Relaxed surfaces of ZnSc8Hf6N15 (C2/m)

Miller indices refer to the conventional cell with roughly a = 5.5 Å, b = 9.6 Å, c = 13.1 Å, beta = 98.0°. A slab's termination, or an adsorbate's site, needn't be the most stable one. Unless it was free, the lattice is the bulk crystal's, which may come from another functional.

A (10-2) slab (30 Hf, 75 N, 40 Sc and 5 Zn atoms), relaxed in r2SCAN:
150
Lattice="9.5472 0 0 0 15.9279 0 0 0 24.0597" pbc="T T F"
N 0 0.054 7.533
N 3.184 0.061 7.522
N 6.363 0.061 7.522
N 0 6.398 7.479
N 3.162 6.42 7.544
N 6.385 6.42 7.544
N 3.18 9.482 7.543
N 6.367 9.482 7.543
N 0 12.731 7.538
N 3.179 12.737 7.537
N 6.368 12.737 7.537
Hf 1.591 1.562 7.642
Hf 4.774 1.588 7.626
Hf 7.956 1.562 7.642
N 3.158 3.122 7.578
N 6.389 3.122 7.578
N 0 3.153 7.55
Sc 1.611 4.777 7.608
Sc 7.936 4.777 7.608
Hf 4.774 7.929 7.608
N 0 9.484 7.568
Sc 1.595 11.186 7.592
Sc 4.774 11.183 7.589
Sc 7.952 11.186 7.592
Sc 1.592 14.294 7.61
Sc 4.774 14.305 7.606
Sc 7.955 14.294 7.61
Zn 4.774 4.869 7.653
Hf 1.587 7.937 7.658
Hf 7.96 7.937 7.658
N 1.587 1.6 9.721
N 4.774 1.595 9.709
N 7.96 1.6 9.721
Zn 0 6.341 9.742
N 1.595 7.983 9.728
N 4.774 7.973 9.671
N 7.953 7.983 9.728
N 4.774 11.135 9.739
N 1.592 14.334 9.748
N 4.774 14.334 9.746
N 7.955 14.334 9.748
Hf 0 3.207 9.824
Hf 3.211 3.207 9.822
Hf 6.336 3.207 9.822
N 1.601 4.753 9.754
N 4.774 4.762 9.814
N 7.946 4.753 9.754
Sc 3.192 6.333 9.843
Sc 6.355 6.333 9.843
Hf 0 9.579 9.815
Hf 3.189 9.582 9.821
Hf 6.358 9.582 9.821
N 1.591 11.117 9.756
N 7.956 11.117 9.756
Sc 0 12.742 9.798
Sc 3.187 12.744 9.787
Sc 6.36 12.744 9.787
Sc 0 15.87 9.834
Sc 3.184 15.88 9.83
Sc 6.363 15.88 9.83
Sc 1.59 1.571 12.039
Sc 4.774 1.566 12.048
Sc 7.957 1.571 12.039
N 0 3.176 12.028
N 3.179 3.18 12.017
N 6.368 3.18 12.017
Hf 1.581 4.755 12.03
Hf 7.966 4.755 12.03
N 0 6.348 12.039
N 3.188 6.363 12.046
N 6.359 6.363 12.046
Sc 1.587 7.949 12.03
Zn 4.774 7.949 12.03
Sc 7.96 7.949 12.03
N 3.188 9.536 12.013
N 6.359 9.536 12.013
N 0 9.551 12.021
Hf 1.581 11.144 12.03
Hf 4.774 11.132 11.991
Hf 7.966 11.144 12.03
N 0 12.722 12.032
N 3.179 12.718 12.043
N 6.368 12.718 12.043
Sc 1.59 14.328 12.021
Sc 4.774 14.332 12.011
Sc 7.957 14.328 12.021
N 0 15.913 12.03
N 3.184 15.913 12.03
N 6.363 15.913 12.03
Hf 4.774 4.766 12.069
Sc 0 0.029 14.226
Sc 3.184 0.019 14.229
Sc 6.363 0.019 14.229
Hf 0 6.32 14.245
Hf 3.189 6.317 14.239
Hf 6.358 6.317 14.239
Sc 3.192 9.565 14.216
Sc 6.355 9.565 14.216
N 4.774 11.136 14.245
Hf 0 12.692 14.236
Hf 3.211 12.692 14.238
Hf 6.336 12.692 14.238
N 1.592 1.565 14.312
N 4.774 1.564 14.314
N 7.955 1.565 14.312
Sc 0 3.156 14.261
Sc 3.187 3.155 14.273
Sc 6.36 3.155 14.273
N 1.591 4.781 14.304
N 4.774 4.764 14.321
N 7.956 4.781 14.304
N 1.595 7.915 14.331
N 7.953 7.915 14.331
Zn 0 9.557 14.317
N 1.601 11.145 14.305
N 7.946 11.145 14.305
N 1.587 14.298 14.339
N 7.96 14.298 14.339
N 4.774 7.926 14.388
N 4.774 14.303 14.351
Sc 1.592 1.605 16.45
Sc 7.955 1.605 16.45
Hf 1.587 7.961 16.402
Hf 7.96 7.961 16.402
Zn 4.774 11.029 16.406
Hf 1.591 14.336 16.417
Hf 4.774 14.311 16.434
Hf 7.956 14.336 16.417
Sc 4.774 1.594 16.454
N 0 3.168 16.521
N 3.179 3.162 16.523
N 6.368 3.162 16.523
Sc 1.595 4.712 16.468
Sc 4.774 4.715 16.47
Sc 7.952 4.712 16.468
N 0 6.415 16.492
N 3.18 6.417 16.517
N 6.367 6.417 16.517
Hf 4.774 7.97 16.451
N 3.162 9.479 16.515
N 6.385 9.479 16.515
Sc 1.611 11.122 16.451
Sc 7.936 11.122 16.451
N 0 12.746 16.509
N 3.158 12.776 16.482
N 6.389 12.776 16.482
N 0 15.845 16.527
N 3.184 15.837 16.537
N 6.363 15.837 16.537
N 0 9.501 16.581

A (133) slab (30 Hf, 75 N, 40 Sc and 5 Zn atoms), relaxed in r2SCAN:
150
Lattice="9.5469 0 0 3.1846 15.9261 0 0 0 24.0634" pbc="T T F"
N 3.179 0.059 7.546
N 6.367 0.06 7.544
N 3.161 3.12 7.544
N 6.386 3.121 7.545
N 9.547 3.143 7.479
N 3.185 9.48 7.527
N 6.364 9.479 7.524
N 9.548 9.486 7.531
N 3.184 12.736 7.541
N 6.362 12.731 7.54
N 9.552 12.732 7.54
N 9.547 0.057 7.572
Hf 4.774 1.613 7.61
Sc 1.612 4.764 7.609
Sc 7.936 4.764 7.61
N 3.159 6.418 7.576
N 6.391 6.419 7.578
N 9.548 6.388 7.552
Hf 4.775 7.951 7.628
Hf 7.957 7.979 7.643
Hf 11.138 7.978 7.644
Sc 4.775 11.164 7.61
Sc 7.956 11.173 7.611
Sc 11.14 11.174 7.613
Sc 4.779 14.278 7.594
Sc 7.958 14.287 7.592
Sc 11.136 14.281 7.595
Hf 1.588 1.604 7.659
Hf 7.958 1.603 7.659
Zn 4.772 4.674 7.654
N 1.594 1.556 9.73
N 4.773 1.569 9.673
N 7.953 1.558 9.73
Zn 9.547 3.198 9.745
N 1.59 7.939 9.722
N 4.774 7.944 9.712
N 7.96 7.939 9.721
N 4.775 11.133 9.749
N 7.957 11.133 9.749
N 7.956 14.331 9.742
Sc 3.192 3.206 9.846
Sc 6.356 3.206 9.845
N 1.601 4.786 9.755
N 4.774 4.779 9.815
N 7.947 4.786 9.755
Hf 3.211 6.334 9.823
Hf 6.337 6.333 9.823
Hf 9.548 6.332 9.826
Sc 3.185 9.586 9.831
Sc 6.363 9.588 9.833
Sc 9.549 9.598 9.838
N 11.139 11.133 9.75
Sc 3.184 12.721 9.801
Sc 6.37 12.723 9.79
Sc 9.544 12.725 9.791
N 11.142 14.35 9.759
N 4.774 14.351 9.758
Hf 3.183 15.888 9.817
Hf 6.376 15.885 9.824
Hf 9.541 15.885 9.825
N 3.188 0.003 12.015
N 6.358 0.005 12.017
Sc 1.588 1.591 12.032
Zn 4.774 1.59 12.032
Sc 7.959 1.588 12.031
N 3.189 3.174 12.047
N 6.359 3.176 12.048
N 9.547 3.191 12.042
Hf 1.583 4.784 12.03
Hf 7.966 4.785 12.03
N 3.18 6.357 12.018
N 6.37 6.358 12.018
N 9.547 6.363 12.03
Sc 4.776 7.971 12.046
Sc 7.96 7.969 12.043
Sc 11.135 7.967 12.04
N 3.185 9.554 12.032
N 6.366 9.553 12.032
N 9.547 9.551 12.031
Sc 4.772 11.136 12.021
Sc 7.955 11.134 12.017
Sc 11.144 11.139 12.024
N 3.184 12.743 12.034
N 6.362 12.747 12.045
N 9.552 12.748 12.045
Hf 4.766 14.32 12.034
Hf 7.959 14.334 11.994
Hf 11.149 14.321 12.033
N 3.184 15.914 12.022
Hf 4.773 4.771 12.07
Hf 3.191 3.22 14.239
Hf 6.356 3.22 14.239
Hf 9.548 3.217 14.246
Sc 3.183 9.507 14.225
Sc 6.369 9.517 14.231
Sc 9.546 9.519 14.232
Hf 3.184 12.774 14.238
Hf 6.394 12.772 14.24
Hf 9.521 12.771 14.24
N 7.957 14.326 14.248
Sc 6.376 15.9 14.218
Sc 9.54 15.9 14.218
N 1.594 1.621 14.333
N 7.953 1.623 14.334
N 1.59 4.755 14.305
N 4.775 4.774 14.321
N 7.958 4.755 14.305
Sc 3.188 6.38 14.272
Sc 6.361 6.382 14.273
Sc 9.548 6.385 14.262
N 4.775 7.973 14.314
N 7.956 7.972 14.314
N 11.139 7.972 14.313
N 4.772 11.166 14.343
N 11.142 11.166 14.341
N 4.785 14.32 14.308
N 11.131 14.319 14.308
Zn 3.185 15.907 14.318
N 4.774 1.61 14.39
N 7.958 11.162 14.351
Hf 1.589 1.576 16.404
Hf 7.96 1.575 16.404
Hf 4.774 11.127 16.421
Hf 11.141 11.127 16.42
Hf 7.957 11.154 16.435
Zn 7.959 14.431 16.409
N 3.161 0.058 16.518
N 6.386 0.059 16.519
Hf 4.773 1.566 16.453
N 3.18 3.119 16.52
N 6.368 3.12 16.518
N 9.547 3.122 16.492
Sc 1.596 4.825 16.469
Sc 4.774 4.818 16.471
Sc 7.952 4.828 16.469
N 3.179 6.373 16.524
N 6.37 6.374 16.524
N 9.547 6.37 16.523
Sc 1.592 7.931 16.451
Sc 4.775 7.933 16.453
Sc 7.957 7.941 16.453
N 3.183 9.619 16.532
N 6.368 9.626 16.539
N 9.546 9.626 16.536
N 3.184 12.717 16.512
N 6.341 12.686 16.486
N 9.573 12.688 16.487
Sc 4.796 14.342 16.454
Sc 11.119 14.342 16.454
N 9.547 0.036 16.584

A (001) slab (12 Hf, 30 N, 16 Sc and 2 Zn atoms), relaxed in r2SCAN:
60
Lattice="5.512 0 0 0.0003 9.5469 0 0 0 28.0103" pbc="T T F"
Zn 5.484 0.011 7.494
Sc 2.707 8.053 7.726
Sc 0.04 3.083 7.75
N 4.681 1.636 8.913
N 1.707 3.153 8.919
N 4.676 4.616 8.868
N 1.913 6.52 8.884
N 4.468 8.029 8.874
N 1.849 9.458 8.931
Hf 3.628 3.18 10.04
Hf 0.956 4.823 10.013
Hf 3.714 6.317 9.992
Hf 3.676 0.035 10.13
Hf 0.942 1.566 10.148
Hf 0.882 7.946 10.109
N 2.774 4.778 11.315
N 0.001 6.351 11.337
N 2.757 1.599 11.384
N 5.511 3.184 11.393
N 2.754 7.953 11.391
N 5.499 9.543 11.386
Sc 1.827 3.187 12.732
Sc 4.61 4.76 12.704
Sc 1.856 6.372 12.716
Sc 4.575 7.95 12.732
Sc 4.592 1.607 12.761
Sc 1.837 9.535 12.772
N 3.672 0.002 14.021
N 0.916 1.59 14.021
N 3.675 3.181 14.005
N 0.923 4.772 13.99
N 3.679 6.361 13.99
N 0.92 7.955 14.005
Sc 2.759 4.756 15.249
Sc 0.003 6.375 15.239
Sc 2.741 1.603 15.306
Sc 0.012 3.175 15.278
Sc 2.776 7.959 15.278
Sc 5.495 9.538 15.294
N 1.84 3.179 16.617
N 4.593 4.764 16.626
N 1.852 6.366 16.624
N 4.597 7.957 16.619
N 1.837 0.011 16.674
N 4.577 1.585 16.695
Hf 0.897 4.797 17.863
Hf 3.674 6.327 17.88
Hf 0.957 7.963 17.901
Hf 3.637 0.045 18.019
Hf 0.883 1.54 17.997
Hf 3.723 3.183 17.97
N 2.675 1.747 19.142
N 0.132 3.21 19.091
N 2.67 4.726 19.097
N 5.502 6.451 19.079
N 2.883 7.881 19.136
N 5.438 9.389 19.126
Sc 1.799 3.28 20.26
Sc 4.644 7.857 20.284
Zn 1.866 6.351 20.516
